Relaxed surfaces of NiMgO2 (I41/amd)

Miller indices refer to the conventional cell with roughly a = 4.2 Å, c = 8.4 Å. A slab's termination, or an adsorbate's site, needn't be the most stable one. Unless it was free, the lattice is the bulk crystal's, which may come from another functional.

A (001) slab (12 Mg, 12 Ni and 24 O atoms), relaxed in r2SCAN+U:
48
Lattice="5.9271 0 0 0 5.9271 0 0 0 24.7937" pbc="T T F"
O 2.963 0.004 7.151
O 5.926 0.005 7.159
Mg 1.481 1.487 7.183
Ni 4.443 1.485 7.208
O 2.963 2.968 7.159
O 5.926 2.968 7.151
Ni 1.479 4.448 7.208
Mg 4.445 4.45 7.183
Ni 2.965 0.007 9.249
Ni 0.001 2.971 9.249
Mg 0.001 0.007 9.251
O 1.483 1.488 9.258
O 4.447 1.49 9.262
Mg 2.964 2.97 9.251
O 1.484 4.453 9.262
O 4.446 4.451 9.258
O 5.926 0.007 11.343
O 2.963 2.971 11.343
O 2.963 0.008 11.354
Ni 1.481 1.49 11.35
Mg 4.445 1.49 11.353
O 5.926 2.972 11.354
Mg 1.482 4.453 11.353
Ni 4.444 4.453 11.35
Ni 0.001 0.009 13.443
Mg 2.964 0.009 13.441
O 4.446 1.49 13.44
Mg 0 2.973 13.441
Ni 2.964 2.973 13.443
O 1.483 4.454 13.44
O 1.483 1.491 13.45
O 4.446 4.455 13.45
O 2.962 0.009 15.531
O 5.926 0.011 15.536
Mg 1.481 1.492 15.543
Ni 4.444 1.492 15.544
O 2.962 2.974 15.536
O 5.925 2.972 15.531
Ni 1.48 4.455 15.544
Mg 4.445 4.455 15.543
Mg 0.001 0.012 17.611
Ni 2.966 0.014 17.586
O 1.483 1.494 17.635
O 4.446 1.494 17.642
Ni 0.002 2.977 17.586
Mg 2.964 2.976 17.611
O 1.483 4.458 17.642
O 4.446 4.457 17.635

A (100) slab (20 Mg, 20 Ni and 40 O atoms), relaxed in r2SCAN+U:
80
Lattice="8.3711 0 0 -0.0032 8.3822 0 0 0 22.704" pbc="T T F"
O 8.369 0 7.133
O 2.095 2.095 7.131
O 8.367 4.191 7.133
O 2.093 6.287 7.131
Mg 2.11 0 7.196
O 4.195 0.001 7.172
Ni 6.269 -0.001 7.191
Ni 4.192 2.096 7.193
O 6.268 2.095 7.17
Mg 8.354 2.096 7.197
Mg 2.108 4.191 7.196
O 4.193 4.192 7.172
Ni 6.268 4.191 7.191
Ni 4.191 6.287 7.193
O 6.266 6.286 7.17
Mg 8.352 6.287 7.197
Ni 0.003 0 9.241
Ni 2.093 2.095 9.238
Ni 0.001 4.191 9.241
Ni 2.091 6.286 9.238
Mg 4.188 0 9.26
O 6.276 0 9.26
O 4.191 2.096 9.262
Mg 6.279 2.095 9.26
O 8.366 2.096 9.263
O 2.099 4.19 9.263
Mg 4.187 4.191 9.26
O 6.275 4.191 9.26
O 4.189 6.287 9.262
Mg 6.277 6.286 9.26
O 8.364 6.287 9.263
O 2.098 8.381 9.263
O 0.004 0 11.353
Mg 2.091 0 11.352
O 4.187 0.001 11.352
Ni 6.286 -0.001 11.351
Mg 0.006 2.096 11.352
O 2.092 2.095 11.351
Ni 4.182 2.096 11.353
O 6.281 2.095 11.352
O 0.003 4.191 11.353
Mg 2.089 4.191 11.352
O 4.186 4.192 11.352
Ni 6.285 4.191 11.351
Mg 0.004 6.287 11.352
O 2.091 6.286 11.351
Ni 4.18 6.287 11.353
O 6.279 6.286 11.352
O 2.102 -0.001 13.441
Mg 4.189 0 13.444
O 6.277 0 13.442
O 4.191 2.096 13.444
Mg 6.28 2.095 13.443
O 8.367 2.097 13.441
O 2.1 4.191 13.441
Mg 4.188 4.191 13.444
O 6.276 4.191 13.442
O 4.19 6.287 13.444
Mg 6.278 6.287 13.443
O 8.365 6.288 13.441
Ni 0.004 0.001 13.465
Ni 2.094 2.095 13.463
Ni 0.002 4.192 13.465
Ni 2.092 6.286 13.463
Mg 2.114 0 15.507
O 4.2 0.001 15.534
Ni 6.275 -0.001 15.51
Ni 4.198 2.096 15.513
O 6.273 2.094 15.532
Mg 8.358 2.096 15.508
Mg 2.112 4.191 15.507
O 4.198 4.192 15.534
Ni 6.274 4.19 15.51
Ni 4.197 6.287 15.513
O 6.271 6.286 15.532
Mg 8.357 6.287 15.508
O 0.002 0 15.573
O 2.099 2.096 15.571
O 0 4.191 15.573
O 2.098 6.287 15.571
